Relaxed structures from a DFT study of interstitial N at the coincidence interface of Al3Sc(111) with two sheets of graphene

They can include metastable forms and reference structures, such as a clean host or a free molecule. Learned potentials proposed many of the starting structures, and made any amorphous part.

A periodic cell (Al54C64NSc18), relaxed in r2SCAN+rVV10 with the first 44 atoms held:
137
Lattice="8.6554 4.9972 0 -8.6554 4.9972 0 0 0 22.6063" pbc="T T T"
C -0.731 1.244 16.466
C 2.155 1.244 16.472
C -2.894 2.493 16.453
C -0.009 2.493 16.47
C 1.433 2.492 16.475
C 4.319 2.493 16.47
C -5.058 3.741 16.466
C -2.172 3.741 16.467
C -0.73 3.742 16.472
C 2.155 3.742 16.477
C 3.598 3.743 16.466
C 6.482 3.743 16.467
C -7.221 4.992 16.475
C -4.337 4.991 16.477
C -2.893 4.991 16.479
C -0.01 4.992 16.477
C 1.433 4.992 16.479
C 4.319 4.992 16.453
C 5.761 4.992 16.453
C 8.646 4.992 16.477
C -5.058 6.242 16.475
C -2.172 6.242 16.477
C -0.73 6.241 16.475
C 2.155 6.242 16.467
C 3.598 6.241 16.453
C 6.482 6.241 16.453
C -2.894 7.49 16.472
C -0.008 7.489 16.477
C 1.434 7.49 16.472
C 4.319 7.49 16.453
C -0.73 8.739 16.479
C 2.155 8.739 16.47
Al -2.2 2.061 20.087
Al 0.738 2.064 20.078
Al -6.503 4.604 20.078
Al -0.728 4.604 20.079
Al 5.04 4.607 20.087
Al -5.081 7.057 20.078
Al -2.149 7.057 20.079
Al 0.686 7.061 20.079
Al 3.625 7.058 20.087
Sc -3.615 4.575 20.22
Sc 2.155 4.575 20.22
Sc 7.925 4.575 20.22
Al -0.731 1.25 2.297
Sc 2.155 1.252 2.295
Al -5.061 3.752 2.304
Al -2.178 3.751 2.297
Al 0.716 3.753 2.297
Al 3.593 3.754 2.297
Al 6.485 3.751 2.298
Al -3.616 6.247 2.297
Sc -0.727 6.249 2.299
Sc 5.036 6.248 2.299
Al 2.154 6.255 2.301
Al 0.712 8.749 2.302
Al -2.181 2.088 4.655
Al 0.72 2.082 4.669
Al 3.592 2.083 4.667
Al -6.5 4.581 4.666
Sc -3.614 4.59 4.654
Al -0.73 4.585 4.653
Sc 2.154 4.588 4.65
Al 5.037 4.584 4.652
Sc 7.922 4.589 4.654
Al -2.165 7.084 4.657
Al 0.72 7.09 4.67
Al 3.591 7.089 4.67
Al 0.692 0.427 7.046
Sc -0.766 2.944 6.983
Sc 5.074 2.943 6.987
Al -3.638 2.958 7.034
Al -5.039 5.425 7.048
Al -2.198 5.42 7.024
Al 0.734 5.392 7.032
Al 3.571 5.391 7.032
Al 6.504 5.42 7.021
Al -0.709 7.956 7.037
Al 2.153 2.943 7.062
Sc 2.153 7.914 7.061
Sc -0.723 6.229 9.31
Sc 5.029 6.227 9.307
Al -0.788 1.286 9.417
Sc -6.502 6.168 9.425
Al -3.562 6.281 9.425
Al 0.712 3.738 9.499
Al 3.594 3.74 9.491
Al -2.225 3.767 9.503
Al 2.155 6.109 9.466
Al -2.123 8.764 9.508
Al -4.949 3.661 9.653
Al 0.604 8.655 9.664
N -6.499 4.378 10.262
C -2.12 1.297 13.131
C 0.764 1.297 13.146
C -4.286 2.548 13.143
C -1.399 2.546 13.136
C 0.043 2.547 13.142
C 2.928 2.546 13.146
C 4.371 2.547 13.147
C -3.564 3.796 13.149
C -2.121 3.796 13.143
C 0.764 3.796 13.145
C 2.207 3.796 13.145
C 5.092 3.795 13.141
C 6.535 3.796 13.147
C -1.4 5.045 13.149
C 2.927 5.045 13.143
C 4.37 5.044 13.134
C 7.256 5.045 13.144
C 5.092 6.294 13.126
C 0.044 0.047 13.154
C 2.208 1.296 13.155
C -6.448 3.796 13.181
C -5.727 5.044 13.173
C -4.286 5.045 13.16
C 0.043 5.045 13.152
C -3.564 6.295 13.152
C -2.121 6.295 13.153
C 0.764 6.294 13.158
C 2.207 6.295 13.153
C -1.399 7.544 13.157
C 0.043 7.544 13.164
C 2.927 7.545 13.164
C 0.766 8.793 13.172
Al 0.735 0.429 22.513
Al -3.618 2.886 22.516
Al 2.155 2.886 22.513
Al -5.079 5.425 22.513
Al -2.151 5.427 22.513
Al 0.69 5.427 22.513
Al 3.619 5.426 22.514
Al 6.461 5.426 22.515
Al -0.729 7.882 22.516
Sc -0.73 2.914 22.577
Sc 5.04 2.913 22.577
Sc 2.154 7.912 22.578

A periodic cell (Al54C64NSc18), relaxed in r2SCAN+rVV10 with the first 44 atoms held:
137
Lattice="8.6554 4.9972 0 -8.6554 4.9972 0 0 0 22.6063" pbc="T T T"
C -0.731 1.244 16.466
C 2.155 1.244 16.472
C -2.894 2.493 16.453
C -0.009 2.493 16.47
C 1.433 2.492 16.475
C 4.319 2.493 16.47
C -5.058 3.741 16.466
C -2.172 3.741 16.467
C -0.73 3.742 16.472
C 2.155 3.742 16.477
C 3.598 3.743 16.466
C 6.482 3.743 16.467
C -7.221 4.992 16.475
C -4.337 4.991 16.477
C -2.893 4.991 16.479
C -0.01 4.992 16.477
C 1.433 4.992 16.479
C 4.319 4.992 16.453
C 5.761 4.992 16.453
C 8.646 4.992 16.477
C -5.058 6.242 16.475
C -2.172 6.242 16.477
C -0.73 6.241 16.475
C 2.155 6.242 16.467
C 3.598 6.241 16.453
C 6.482 6.241 16.453
C -2.894 7.49 16.472
C -0.008 7.489 16.477
C 1.434 7.49 16.472
C 4.319 7.49 16.453
C -0.73 8.739 16.479
C 2.155 8.739 16.47
Al -2.2 2.061 20.087
Al 0.738 2.064 20.078
Al -6.503 4.604 20.078
Al -0.728 4.604 20.079
Al 5.04 4.607 20.087
Al -5.081 7.057 20.078
Al -2.149 7.057 20.079
Al 0.686 7.061 20.079
Al 3.625 7.058 20.087
Sc -3.615 4.575 20.22
Sc 2.155 4.575 20.22
Sc 7.925 4.575 20.22
Al -0.733 1.25 2.303
Sc 2.152 1.251 2.303
Al 6.48 3.748 2.31
Al -5.056 3.755 2.329
Al -2.183 3.756 2.318
Al 0.71 3.751 2.31
Al 3.591 3.752 2.302
Al -3.616 6.241 2.319
Sc -0.729 6.25 2.308
Sc 5.038 6.249 2.305
Al 2.155 6.252 2.308
Al 0.712 8.749 2.309
Al -2.178 2.092 4.659
Al 0.713 2.084 4.653
Al 3.595 2.084 4.658
Al -6.502 4.58 4.673
Sc -3.597 4.601 4.745
Al -0.728 4.586 4.668
Sc 2.148 4.59 4.675
Al 5.033 4.587 4.654
Sc 7.92 4.581 4.676
Al -2.172 7.088 4.67
Al 0.711 7.085 4.674
Al 3.59 7.091 4.673
Al 0.664 0.403 7.048
Sc -0.726 2.901 6.971
Al 2.145 2.946 7.043
Sc 5.016 2.944 6.972
Al 6.491 5.413 7.043
Sc 2.129 7.91 7.026
Al -3.631 2.905 7.06
Al -5.094 5.423 7.058
Al 0.694 5.402 7.082
Al 3.552 5.397 7.05
Al -0.761 7.924 7.086
Al -2.221 5.399 7.303
Sc 2.084 1.252 9.334
N -2.375 5.321 9.345
Sc 4.995 6.215 9.339
Al 0.806 3.764 9.427
Al 6.531 3.851 9.426
Al -0.767 1.252 9.494
Al -2.295 3.507 9.53
Al 3.565 3.741 9.493
Al 2.213 6.168 9.493
Al -3.912 6.281 9.54
Sc -0.665 6.3 9.526
Al 0.654 8.858 9.5
Al -5.164 3.701 9.587
C -0.833 1.212 13.125
C 0.609 1.212 13.134
C -2.997 2.461 13.113
C -1.555 2.46 13.117
C 1.331 2.461 13.132
C 2.772 2.461 13.131
C -5.161 3.711 13.129
C -3.719 3.71 13.118
C -0.832 3.709 13.106
C 0.61 3.71 13.117
C 3.495 3.71 13.12
C 4.936 3.71 13.11
C -7.324 4.96 13.139
C -5.883 4.96 13.137
C -2.998 4.958 13.103
C -1.556 4.958 13.088
C 1.332 4.958 13.113
C 2.773 4.959 13.118
C 5.659 4.959 13.107
C 7.101 4.96 13.117
C -5.162 6.209 13.13
C -3.72 6.209 13.106
C -0.833 6.209 13.079
C 0.611 6.209 13.097
C 3.494 6.209 13.112
C 4.936 6.209 13.104
C -2.998 7.459 13.1
C -1.556 7.46 13.09
C 1.332 7.459 13.117
C 2.772 7.459 13.122
C -0.832 8.709 13.114
C 0.609 8.708 13.124
Al 0.735 0.429 22.517
Al -3.615 2.891 22.525
Al 2.154 2.885 22.518
Al -5.076 5.425 22.523
Al -2.15 5.427 22.52
Al 0.692 5.426 22.522
Al 3.619 5.427 22.518
Al 6.462 5.424 22.518
Al -0.73 7.884 22.523
Sc -0.732 2.915 22.581
Sc 5.04 2.912 22.581
Sc 2.158 7.913 22.583

A periodic cell (Al54C64NSc18), relaxed in r2SCAN+rVV10 with the first 44 atoms held:
137
Lattice="8.6554 4.9972 0 -8.6554 4.9972 0 0 0 22.6063" pbc="T T T"
C -0.731 1.244 16.466
C 2.155 1.244 16.472
C -2.894 2.493 16.453
C -0.009 2.493 16.47
C 1.433 2.492 16.475
C 4.319 2.493 16.47
C -5.058 3.741 16.466
C -2.172 3.741 16.467
C -0.73 3.742 16.472
C 2.155 3.742 16.477
C 3.598 3.743 16.466
C 6.482 3.743 16.467
C -7.221 4.992 16.475
C -4.337 4.991 16.477
C -2.893 4.991 16.479
C -0.01 4.992 16.477
C 1.433 4.992 16.479
C 4.319 4.992 16.453
C 5.761 4.992 16.453
C 8.646 4.992 16.477
C -5.058 6.242 16.475
C -2.172 6.242 16.477
C -0.73 6.241 16.475
C 2.155 6.242 16.467
C 3.598 6.241 16.453
C 6.482 6.241 16.453
C -2.894 7.49 16.472
C -0.008 7.489 16.477
C 1.434 7.49 16.472
C 4.319 7.49 16.453
C -0.73 8.739 16.479
C 2.155 8.739 16.47
Al -2.2 2.061 20.087
Al 0.738 2.064 20.078
Al -6.503 4.604 20.078
Al -0.728 4.604 20.079
Al 5.04 4.607 20.087
Al -5.081 7.057 20.078
Al -2.149 7.057 20.079
Al 0.686 7.061 20.079
Al 3.625 7.058 20.087
Sc -3.615 4.575 20.22
Sc 2.155 4.575 20.22
Sc 7.925 4.575 20.22
Al -0.737 1.255 2.308
Sc 2.15 1.253 2.303
Al 3.591 3.749 2.308
Al 6.476 3.749 2.31
Al -5.056 3.754 2.319
Al -2.187 3.754 2.318
Al 0.708 3.754 2.304
Al -3.621 6.244 2.328
Sc 5.035 6.246 2.309
Sc -0.737 6.25 2.304
Al 2.151 6.252 2.307
Al 0.703 8.751 2.302
Al -2.176 2.085 4.668
Al 0.709 2.089 4.652
Al 3.597 2.091 4.672
Al -6.505 4.588 4.658
Sc -3.623 4.561 4.747
Al -0.742 4.587 4.658
Sc 2.151 4.591 4.676
Al 5.032 4.587 4.677
Sc 7.913 4.59 4.676
Al -2.187 7.087 4.673
Al 0.7 7.087 4.651
Al 3.589 7.081 4.669
Al 0.684 0.42 7.045
Sc -0.713 2.931 6.971
Sc 5.03 2.949 7.027
Al 2.143 2.974 7.049
Al 0.721 5.417 7.045
Sc 2.117 7.928 6.968
Al -5.085 5.446 7.06
Al -2.165 5.445 7.06
Al 3.576 5.447 7.085
Al 6.482 5.445 7.084
Al -0.74 7.971 7.051
Al -3.625 2.972 7.303
Sc 2.121 1.32 9.342
N -3.621 3.15 9.338
Sc -0.722 6.318 9.339
Al -0.693 1.173 9.425
Al 2.096 6.177 9.429
Al 0.697 3.795 9.499
Al 3.47 3.753 9.488
Al -5.236 3.983 9.524
Al -2.016 3.994 9.539
Sc 5.027 6.177 9.533
Al -2.074 8.749 9.495
Al 0.705 8.788 9.496
Al -3.627 6.373 9.585
C 0.089 0.134 13.119
C -2.072 1.383 13.089
C 0.811 1.384 13.108
C 2.253 1.384 13.107
C -4.239 2.635 13.085
C -1.351 2.633 13.1
C 0.09 2.633 13.112
C 2.976 2.634 13.113
C 4.418 2.633 13.121
C -6.403 3.883 13.118
C -3.516 3.884 13.1
C -2.074 3.883 13.106
C 0.811 3.882 13.121
C 2.253 3.882 13.119
C 5.14 3.881 13.112
C 6.582 3.882 13.122
C -5.68 5.131 13.114
C -4.238 5.132 13.118
C -1.352 5.133 13.13
C 0.089 5.132 13.133
C 2.974 5.131 13.111
C 4.416 5.129 13.092
C 7.304 5.13 13.112
C -3.516 6.381 13.126
C -2.074 6.381 13.135
C 0.811 6.38 13.134
C 2.252 6.38 13.117
C 5.139 6.38 13.073
C -1.352 7.63 13.136
C 0.089 7.63 13.136
C 2.974 7.63 13.104
C 0.811 8.879 13.127
Al 0.732 0.431 22.516
Al -3.618 2.886 22.523
Al 2.152 2.885 22.518
Al -5.08 5.423 22.523
Al -2.156 5.425 22.522
Al 0.689 5.427 22.517
Al 3.616 5.426 22.521
Al 6.46 5.425 22.522
Al -0.734 7.884 22.52
Sc -0.734 2.916 22.579
Sc 5.038 2.911 22.584
Sc 2.154 7.914 22.579

A periodic cell (Al54C64NSc18), relaxed in r2SCAN+rVV10 with the first 44 atoms held:
137
Lattice="8.6554 4.9972 0 -8.6554 4.9972 0 0 0 22.6063" pbc="T T T"
C -0.731 1.244 16.466
C 2.155 1.244 16.472
C -2.894 2.493 16.453
C -0.009 2.493 16.47
C 1.433 2.492 16.475
C 4.319 2.493 16.47
C -5.058 3.741 16.466
C -2.172 3.741 16.467
C -0.73 3.742 16.472
C 2.155 3.742 16.477
C 3.598 3.743 16.466
C 6.482 3.743 16.467
C -7.221 4.992 16.475
C -4.337 4.991 16.477
C -2.893 4.991 16.479
C -0.01 4.992 16.477
C 1.433 4.992 16.479
C 4.319 4.992 16.453
C 5.761 4.992 16.453
C 8.646 4.992 16.477
C -5.058 6.242 16.475
C -2.172 6.242 16.477
C -0.73 6.241 16.475
C 2.155 6.242 16.467
C 3.598 6.241 16.453
C 6.482 6.241 16.453
C -2.894 7.49 16.472
C -0.008 7.489 16.477
C 1.434 7.49 16.472
C 4.319 7.49 16.453
C -0.73 8.739 16.479
C 2.155 8.739 16.47
Al -2.2 2.061 20.087
Al 0.738 2.064 20.078
Al -6.503 4.604 20.078
Al -0.728 4.604 20.079
Al 5.04 4.607 20.087
Al -5.081 7.057 20.078
Al -2.149 7.057 20.079
Al 0.686 7.061 20.079
Al 3.625 7.058 20.087
Sc -3.615 4.575 20.22
Sc 2.155 4.575 20.22
Sc 7.925 4.575 20.22
Al -0.735 1.257 2.298
Sc 2.16 1.255 2.295
Al -5.062 3.756 2.308
Al -2.185 3.755 2.301
Al 0.714 3.755 2.302
Al 3.59 3.755 2.306
Al 6.475 3.758 2.305
Al -3.615 6.252 2.308
Sc -0.735 6.257 2.297
Al 2.145 6.253 2.308
Sc 5.025 6.253 2.296
Al 0.708 8.756 2.303
Al -2.197 2.084 4.631
Al 0.723 2.084 4.631
Al -0.737 4.593 4.626
Al 3.607 2.091 4.671
Al -6.506 4.592 4.665
Sc -3.608 4.588 4.692
Sc 2.134 4.589 4.692
Al 5.031 4.594 4.667
Sc 7.918 4.601 4.67
Al -2.16 7.096 4.667
Al 0.688 7.098 4.667
Al 3.576 7.087 4.671
Sc -0.738 2.911 6.942
Al 0.694 0.428 7.045
Sc 5.054 2.929 7.013
Al -3.659 2.951 7.044
Al 2.183 2.952 7.045
Al 6.484 5.426 7.048
Sc 2.124 7.928 7.012
Al -5.044 5.411 7.086
Al -2.196 5.435 7.082
Al 0.72 5.436 7.083
Al 3.568 5.413 7.086
Al -0.738 7.995 7.066
N -0.74 4.639 8.197
Sc 2.134 1.341 9.346
Sc 5.04 6.339 9.348
Al -0.741 1.316 9.48
Al -5.094 3.824 9.507
Al -2.174 3.83 9.534
Al 0.692 3.83 9.533
Al 3.612 3.826 9.502
Al 6.497 3.895 9.504
Al -3.664 6.254 9.54
Al 2.183 6.255 9.538
Sc -0.742 6.357 9.451
Al 0.677 8.892 9.501
C -2.106 1.234 13.127
C 0.777 1.234 13.129
C -4.272 2.485 13.127
C -1.385 2.484 13.139
C 0.056 2.484 13.141
C 2.942 2.485 13.13
C -6.435 3.733 13.136
C -3.549 3.733 13.138
C -2.107 3.733 13.145
C 0.778 3.733 13.148
C 2.22 3.734 13.142
C 5.106 3.733 13.134
C -8.599 4.982 13.136
C -5.713 4.981 13.129
C -4.271 4.982 13.139
C 2.942 4.982 13.141
C 4.383 4.981 13.129
C 7.27 4.982 13.134
C -6.435 6.231 13.122
C -3.55 6.231 13.141
C -2.107 6.231 13.149
C 2.22 6.232 13.145
C 5.106 6.231 13.118
C -4.271 7.481 13.136
C -1.386 7.481 13.144
C 0.057 7.481 13.146
C 2.941 7.481 13.136
C -2.108 8.731 13.136
C 0.778 8.73 13.138
C -1.385 4.982 13.154
C 0.056 4.982 13.157
C 0.778 6.231 13.153
Al 0.733 0.433 22.515
Al -3.619 2.888 22.517
Al 2.153 2.888 22.516
Al -5.08 5.427 22.517
Al -2.152 5.429 22.514
Al 0.688 5.428 22.514
Al 3.614 5.427 22.517
Al 6.458 5.429 22.515
Al -0.733 7.887 22.516
Sc -0.733 2.917 22.577
Sc 5.037 2.916 22.576
Sc 2.153 7.913 22.576

A periodic cell (Al54C64NSc18), relaxed in r2SCAN+rVV10 with the first 44 atoms held:
137
Lattice="8.6554 4.9972 0 -8.6554 4.9972 0 0 0 22.6063" pbc="T T T"
C -0.731 1.244 16.466
C 2.155 1.244 16.472
C -2.894 2.493 16.453
C -0.009 2.493 16.47
C 1.433 2.492 16.475
C 4.319 2.493 16.47
C -5.058 3.741 16.466
C -2.172 3.741 16.467
C -0.73 3.742 16.472
C 2.155 3.742 16.477
C 3.598 3.743 16.466
C 6.482 3.743 16.467
C -7.221 4.992 16.475
C -4.337 4.991 16.477
C -2.893 4.991 16.479
C -0.01 4.992 16.477
C 1.433 4.992 16.479
C 4.319 4.992 16.453
C 5.761 4.992 16.453
C 8.646 4.992 16.477
C -5.058 6.242 16.475
C -2.172 6.242 16.477
C -0.73 6.241 16.475
C 2.155 6.242 16.467
C 3.598 6.241 16.453
C 6.482 6.241 16.453
C -2.894 7.49 16.472
C -0.008 7.489 16.477
C 1.434 7.49 16.472
C 4.319 7.49 16.453
C -0.73 8.739 16.479
C 2.155 8.739 16.47
Al -2.2 2.061 20.087
Al 0.738 2.064 20.078
Al -6.503 4.604 20.078
Al -0.728 4.604 20.079
Al 5.04 4.607 20.087
Al -5.081 7.057 20.078
Al -2.149 7.057 20.079
Al 0.686 7.061 20.079
Al 3.625 7.058 20.087
Sc -3.615 4.575 20.22
Sc 2.155 4.575 20.22
Sc 7.925 4.575 20.22
Al -0.731 1.255 2.309
Sc 2.149 1.259 2.298
Al -5.058 3.755 2.303
Al -2.181 3.755 2.307
Al 0.704 3.758 2.305
Al 3.592 3.758 2.304
Al 6.477 3.755 2.309
Al -3.626 6.252 2.309
Sc -0.746 6.253 2.297
Al 2.149 6.254 2.299
Sc 5.044 6.252 2.297
Al 0.699 8.752 2.302
Al -6.508 4.593 4.628
Al 0.688 7.081 4.633
Al 3.607 7.081 4.633
Al -2.165 2.09 4.673
Al 0.723 2.099 4.668
Al 3.572 2.1 4.668
Sc -3.637 4.588 4.694
Al -0.74 4.593 4.668
Sc 2.147 4.6 4.672
Al 5.034 4.591 4.666
Sc 7.931 4.588 4.694
Al -2.196 7.087 4.673
Sc 2.146 7.907 6.944
Sc -0.718 2.929 7.015
Sc 5.008 2.93 7.014
Al -3.59 2.952 7.048
Al 3.578 5.425 7.046
Al -0.775 7.947 7.046
Al 0.689 0.439 7.082
Al 2.146 2.995 7.068
Al -5.053 5.437 7.084
Al -2.205 5.412 7.09
Al 0.712 5.425 7.05
Al 6.495 5.41 7.089
N -6.513 4.639 8.201
Sc 5.017 6.337 9.349
Sc -0.733 6.338 9.351
Al -0.782 1.255 9.535
Sc 2.14 1.357 9.456
Al -5.076 3.827 9.528
Al -2.158 3.825 9.514
Al 6.443 3.823 9.515
Al 0.725 3.895 9.505
Al 3.558 3.894 9.493
Al -3.59 6.254 9.545
Al 2.143 6.313 9.489
Al 0.708 8.826 9.533
C 0.073 0.157 13.141
C -2.089 1.407 13.127
C 0.794 1.407 13.125
C 2.237 1.407 13.118
C -4.255 2.657 13.124
C -1.368 2.656 13.132
C 0.073 2.657 13.131
C 2.96 2.657 13.122
C 4.402 2.656 13.133
C -6.418 3.905 13.143
C -3.532 3.906 13.132
C -2.09 3.906 13.137
C 0.795 3.906 13.136
C 2.237 3.907 13.132
C 5.123 3.905 13.135
C 6.565 3.906 13.144
C -5.696 5.153 13.13
C -4.254 5.155 13.135
C -1.368 5.155 13.146
C 0.073 5.155 13.146
C 2.959 5.155 13.132
C 4.401 5.154 13.125
C 7.287 5.154 13.14
C -3.532 6.404 13.138
C -2.09 6.404 13.148
C 0.795 6.404 13.147
C 2.237 6.404 13.139
C 5.123 6.404 13.116
C 2.958 7.654 13.137
C 0.795 8.902 13.149
C -1.369 7.653 13.151
C 0.073 7.654 13.153
Al 0.733 0.432 22.514
Al -3.618 2.889 22.518
Al 2.152 2.889 22.516
Al -5.083 5.428 22.514
Al -2.157 5.427 22.517
Al 0.687 5.429 22.515
Al 3.617 5.429 22.516
Al 6.461 5.427 22.518
Al -0.735 7.884 22.517
Sc -0.733 2.916 22.576
Sc 5.038 2.915 22.577
Sc 2.151 7.914 22.577

A periodic cell (Al54C64NSc18), relaxed in r2SCAN+rVV10 with the first 44 atoms held:
137
Lattice="8.6554 4.9972 0 -8.6554 4.9972 0 0 0 22.6063" pbc="T T T"
C -0.731 1.244 16.466
C 2.155 1.244 16.472
C -2.894 2.493 16.453
C -0.009 2.493 16.47
C 1.433 2.492 16.475
C 4.319 2.493 16.47
C -5.058 3.741 16.466
C -2.172 3.741 16.467
C -0.73 3.742 16.472
C 2.155 3.742 16.477
C 3.598 3.743 16.466
C 6.482 3.743 16.467
C -7.221 4.992 16.475
C -4.337 4.991 16.477
C -2.893 4.991 16.479
C -0.01 4.992 16.477
C 1.433 4.992 16.479
C 4.319 4.992 16.453
C 5.761 4.992 16.453
C 8.646 4.992 16.477
C -5.058 6.242 16.475
C -2.172 6.242 16.477
C -0.73 6.241 16.475
C 2.155 6.242 16.467
C 3.598 6.241 16.453
C 6.482 6.241 16.453
C -2.894 7.49 16.472
C -0.008 7.489 16.477
C 1.434 7.49 16.472
C 4.319 7.49 16.453
C -0.73 8.739 16.479
C 2.155 8.739 16.47
Al -2.2 2.061 20.087
Al 0.738 2.064 20.078
Al -6.503 4.604 20.078
Al -0.728 4.604 20.079
Al 5.04 4.607 20.087
Al -5.081 7.057 20.078
Al -2.149 7.057 20.079
Al 0.686 7.061 20.079
Al 3.625 7.058 20.087
Sc -3.615 4.575 20.22
Sc 2.155 4.575 20.22
Sc 7.925 4.575 20.22
Al -0.733 1.25 2.302
Sc 2.154 1.248 2.298
Al -5.06 3.751 2.312
Al -2.181 3.759 2.305
Al 0.707 3.755 2.301
Al 3.588 3.751 2.305
Al 6.476 3.759 2.311
Al -3.62 6.252 2.308
Sc -0.738 6.261 2.299
Al 2.146 6.253 2.305
Sc 5.031 6.251 2.3
Al 0.705 8.753 2.308
Al -2.181 2.09 4.628
Al 0.722 2.082 4.634
Al -0.737 4.609 4.636
Al 3.593 2.09 4.667
Al -6.497 4.577 4.674
Sc -3.611 4.58 4.695
Sc 2.142 4.587 4.669
Al 5.018 4.601 4.67
Sc 7.914 4.604 4.694
Al -2.186 7.104 4.673
Al 0.706 7.092 4.667
Al 3.593 7.071 4.67
Sc -0.722 2.937 6.944
Al 2.145 2.941 7.048
Sc 5.022 2.945 7.016
Al -2.217 5.442 7.049
Al 0.712 5.417 7.05
Sc 2.156 7.906 7.015
Al -3.635 2.943 7.089
Al -7.953 5.386 7.05
Al -5.041 5.416 7.09
Al 3.533 5.392 7.07
Al 6.475 5.407 7.087
Al -0.735 7.955 7.089
N -2.218 2.072 8.201
Sc -0.797 6.219 9.348
Sc 2.077 1.24 9.351
Al -0.797 1.242 9.525
Al -2.236 3.728 9.534
Al 0.661 3.742 9.492
Al 3.459 3.725 9.494
Al -5.076 3.799 9.537
Al 2.047 6.18 9.5
Sc 4.952 6.218 9.459
Al -3.686 6.26 9.514
Al -2.15 8.735 9.544
Al 0.664 8.71 9.509
C 0.083 0.171 13.137
C -2.079 1.421 13.127
C 0.804 1.421 13.123
C 2.247 1.421 13.118
C -4.245 2.672 13.124
C -1.358 2.67 13.135
C 0.083 2.671 13.132
C 2.969 2.671 13.125
C 4.411 2.67 13.133
C -6.409 3.919 13.139
C -3.523 3.92 13.134
C -2.081 3.919 13.137
C 0.805 3.919 13.133
C 2.247 3.92 13.131
C 5.133 3.918 13.131
C 6.575 3.919 13.141
C -5.686 5.167 13.128
C -4.244 5.169 13.135
C -1.359 5.169 13.142
C 0.083 5.169 13.143
C 2.968 5.168 13.13
C 4.41 5.168 13.12
C 7.297 5.168 13.137
C -3.523 6.418 13.138
C -2.08 6.418 13.146
C 0.805 6.418 13.149
C 2.246 6.418 13.139
C 5.133 6.418 13.114
C 2.968 7.667 13.135
C 0.805 8.916 13.145
C -1.358 7.667 13.151
C 0.083 7.667 13.155
Al 0.731 0.432 22.515
Al -3.617 2.89 22.518
Al 2.152 2.887 22.518
Al -5.079 5.427 22.518
Al -2.153 5.43 22.516
Al 0.688 5.43 22.516
Al 3.615 5.428 22.516
Al 6.46 5.428 22.516
Al -0.733 7.89 22.52
Sc -0.732 2.917 22.58
Sc 5.038 2.917 22.579
Sc 2.153 7.916 22.578

A periodic cell (Al54C64NSc18), relaxed in r2SCAN+rVV10 with the first 44 atoms held:
137
Lattice="8.6554 4.9972 0 -8.6554 4.9972 0 0 0 22.6063" pbc="T T T"
C -0.731 1.244 16.466
C 2.155 1.244 16.472
C -2.894 2.493 16.453
C -0.009 2.493 16.47
C 1.433 2.492 16.475
C 4.319 2.493 16.47
C -5.058 3.741 16.466
C -2.172 3.741 16.467
C -0.73 3.742 16.472
C 2.155 3.742 16.477
C 3.598 3.743 16.466
C 6.482 3.743 16.467
C -7.221 4.992 16.475
C -4.337 4.991 16.477
C -2.893 4.991 16.479
C -0.01 4.992 16.477
C 1.433 4.992 16.479
C 4.319 4.992 16.453
C 5.761 4.992 16.453
C 8.646 4.992 16.477
C -5.058 6.242 16.475
C -2.172 6.242 16.477
C -0.73 6.241 16.475
C 2.155 6.242 16.467
C 3.598 6.241 16.453
C 6.482 6.241 16.453
C -2.894 7.49 16.472
C -0.008 7.489 16.477
C 1.434 7.49 16.472
C 4.319 7.49 16.453
C -0.73 8.739 16.479
C 2.155 8.739 16.47
Al -2.2 2.061 20.087
Al 0.738 2.064 20.078
Al -6.503 4.604 20.078
Al -0.728 4.604 20.079
Al 5.04 4.607 20.087
Al -5.081 7.057 20.078
Al -2.149 7.057 20.079
Al 0.686 7.061 20.079
Al 3.625 7.058 20.087
Sc -3.615 4.575 20.22
Sc 2.155 4.575 20.22
Sc 7.925 4.575 20.22
Al -0.735 1.253 2.303
Sc 2.151 1.255 2.299
Al -2.177 3.749 2.303
Al 0.706 3.749 2.303
Al -5.058 3.753 2.299
Al 3.59 3.753 2.296
Al 6.484 3.752 2.297
Al -3.615 6.247 2.297
Sc -0.73 6.246 2.3
Al 2.152 6.246 2.296
Sc 5.038 6.249 2.296
Al 0.707 8.752 2.296
Al -2.171 2.091 4.665
Al 0.703 2.091 4.673
Al 3.595 2.089 4.653
Al -6.506 4.593 4.656
Sc -3.622 4.587 4.654
Al -0.733 4.577 4.672
Sc 2.151 4.586 4.651
Al 5.039 4.593 4.67
Sc 7.922 4.583 4.654
Al -2.17 7.078 4.658
Al 0.711 7.083 4.653
Al 3.604 7.083 4.668
Al 0.669 0.427 7.039
Al -3.632 2.941 7.044
Al 2.166 2.962 7.036
Al -5.049 5.401 7.024
Al -2.195 5.384 7.04
Al 0.749 5.414 7.036
Al 6.486 5.401 7.047
Sc -3.617 7.879 6.987
Al -0.744 7.946 7.025
Sc 2.118 7.94 6.984
Sc -0.729 2.928 7.067
Al 3.58 5.412 7.062
Sc 2.175 1.285 9.313
Sc -0.702 6.266 9.31
Al -5.11 3.793 9.418
Sc 5.114 6.306 9.423
Al -2.163 8.701 9.421
Al 0.843 3.836 9.469
Al 3.613 3.769 9.493
Al -3.6 6.214 9.511
Al 2.171 6.268 9.498
Al 0.678 8.795 9.506
Al -0.593 1.206 9.651
Al -2.145 3.908 9.672
N -1.983 2.2 10.251
C 0.026 0.069 13.15
C 0.747 1.318 13.142
C 2.191 1.318 13.127
C -4.3 2.567 13.142
C 2.913 2.568 13.134
C 4.355 2.567 13.14
C -6.465 3.816 13.137
C -3.579 3.816 13.148
C 2.191 3.817 13.142
C 5.076 3.816 13.146
C -5.743 5.065 13.13
C -4.3 5.065 13.14
C 2.912 5.066 13.143
C 4.355 5.066 13.144
C -3.579 6.315 13.144
C 2.191 6.315 13.145
C 2.912 7.564 13.139
C 0.748 8.814 13.144
C -2.136 1.319 13.17
C -1.416 2.566 13.176
C 0.025 2.568 13.161
C -2.136 3.815 13.165
C 0.748 3.816 13.15
C 6.518 3.816 13.152
C -1.416 5.065 13.159
C 0.027 5.066 13.156
C 7.239 5.066 13.159
C -2.137 6.315 13.154
C 0.748 6.315 13.151
C 5.077 6.315 13.15
C -1.416 7.564 13.153
C 0.027 7.564 13.151
Al 0.733 0.432 22.513
Al -3.615 2.886 22.515
Al 2.153 2.885 22.514
Al -5.081 5.426 22.514
Al -2.149 5.426 22.513
Al 0.69 5.425 22.513
Al 3.618 5.426 22.512
Al 6.462 5.426 22.514
Al -0.732 7.883 22.514
Sc -0.731 2.914 22.58
Sc 5.04 2.915 22.577
Sc 2.155 7.912 22.577
